Relaxed point defects in Sc2Ge2O7 (Fd-3m)

Each is one defect in a periodic cell, named by the atoms that it adds and removes. Nearby atoms may have rearranged, and its site needn't be the most stable one. Unless it was free, the lattice is the bulk crystal's, which may come from another functional.

One O vacancy (Ge24O83Sc24), relaxed in HSE06:
131
Lattice="9.59 -4.795 4.795 9.59 4.795 -4.795 -4.795 4.795 9.59" pbc="T T T"
O 10.769 4.009 -3.61
Sc 9.704 2.523 -2.38
Ge 4.768 2.35 -2.333
Sc 7.046 4.715 -2.317
O 13.186 1.67 -1.219
O 5.551 3.552 -1.154
O 8.372 3.587 -1.189
O 11.149 3.598 -1.2
O 3.634 1.496 -1.035
O 10.807 1.159 -0.77
Sc 14.387 0.126 -0.111
Sc 9.704 4.777 -0.125
Ge 11.966 2.417 -0.019
Ge 4.768 4.731 0.048
Sc 7.278 2.342 0.055
Ge 2.378 2.246 0.152
O 13.186 3.617 0.727
O 3.634 3.433 0.901
O 10.787 -0.799 1.227
O 5.962 1.187 1.21
O 8.806 1.185 1.213
O 12.794 1.193 1.205
O 15.595 1.204 1.194
O 10.807 3.167 1.238
O 5.999 4.009 1.242
O 7.961 6.01 1.217
O 3.637 -1.022 1.481
O 8.38 3.564 1.626
O 13.142 -1.278 1.681
Ge 2.44 0.339 2.058
Sc 14.387 2.508 2.272
Sc 9.656 -2.364 2.407
Ge 4.771 -2.331 2.363
Sc 7.152 -0.032 2.429
Ge 11.999 -0.034 2.431
Ge 9.587 2.387 2.42
Sc 2.337 4.749 2.434
Ge 7.216 4.801 2.404
Ge 4.782 7.175 2.4
Sc 4.989 2.524 2.52
Sc 11.863 4.76 2.478
O 1.179 1.213 3.183
O 10.787 1.171 3.196
O 5.983 5.983 3.197
O 3.637 0.917 3.42
O 5.55 -1.122 3.519
O 11.218 -1.251 3.649
O 8.403 -1.206 3.603
O -1.217 1.591 3.585
O 8.414 1.605 3.633
O 0.77 3.622 3.597
O 6.456 3.592 3.615
O 10.363 3.595 3.612
O 13.174 3.571 3.576
O 3.613 3.652 3.64
O 8.4 5.576 3.595
O 3.586 6.439 3.629
O 5.565 8.39 3.57
O 13.142 0.716 3.676
O 10.757 -3.625 3.954
O 15.572 1.129 4.035
O 6.026 1.22 4.021
Ge 4.771 0.034 4.729
Sc 9.656 -0.009 4.762
Sc 12.064 2.318 4.818
Sc 2.46 2.388 4.815
Ge 7.227 2.402 4.834
Ge 16.749 2.364 4.772
Ge -0.013 4.793 4.812
Ge 9.587 4.812 4.815
Sc 4.705 4.936 4.811
Sc 7.255 7.173 4.805
Sc 7.318 -2.454 4.852
O -1.209 3.564 5.549
O 8.386 3.634 5.612
O 3.578 8.402 5.601
O 8.848 -3.542 5.939
O 4.003 1.25 5.891
O 8.798 6.096 5.942
O 10.757 -1.556 6.023
O 5.962 -0.76 5.966
O 13.576 1.136 6.031
O 1.204 1.181 5.972
O 7.993 1.221 6.04
O 10.793 1.208 6.012
O 6.02 3.175 6.03
O 15.556 3.161 5.974
O 1.188 3.995 6.005
O 10.747 4.023 6.034
O 3.166 5.976 5.977
O 5.999 6.016 6.012
O 8.348 -1.209 6.422
O 13.145 3.544 6.407
O 3.605 3.597 6.411
Sc -0.09 2.381 7.052
Ge 9.56 -2.381 7.214
Ge 7.176 0.006 7.192
Ge 4.792 2.377 7.175
Sc 9.592 2.432 7.191
Sc 7.068 4.715 7.228
Sc -2.458 4.759 7.239
Ge 2.421 4.788 7.186
Ge 11.971 4.795 7.187
O 5.952 1.159 7.964
O 1.204 5.951 7.979
O 10.757 6.022 7.953
O -1.182 3.552 8.336
O 6.378 -1.235 8.36
O 8.35 0.785 8.443
O 3.591 1.581 8.354
O 1.661 3.578 8.396
O 5.568 3.58 8.392
O 8.379 3.616 8.416
O 11.173 3.628 8.427
O 3.585 5.566 8.424
O 1.225 1.163 8.812
O 10.761 1.219 8.826
Sc 0.194 4.672 9.464
Sc 4.797 0.001 9.555
Ge 2.432 2.359 9.585
Ge 11.954 2.421 9.624
Ge 4.792 4.773 9.6
Ge 14.355 4.774 9.573
Sc 7.269 2.375 9.67
O 3.619 3.559 10.383
O 3.198 1.152 10.767
O 5.998 1.18 10.78
O 1.231 3.172 10.767
O 8.781 1.162 10.851
O 10.777 3.158 10.859
O 3.553 0.77 13.196
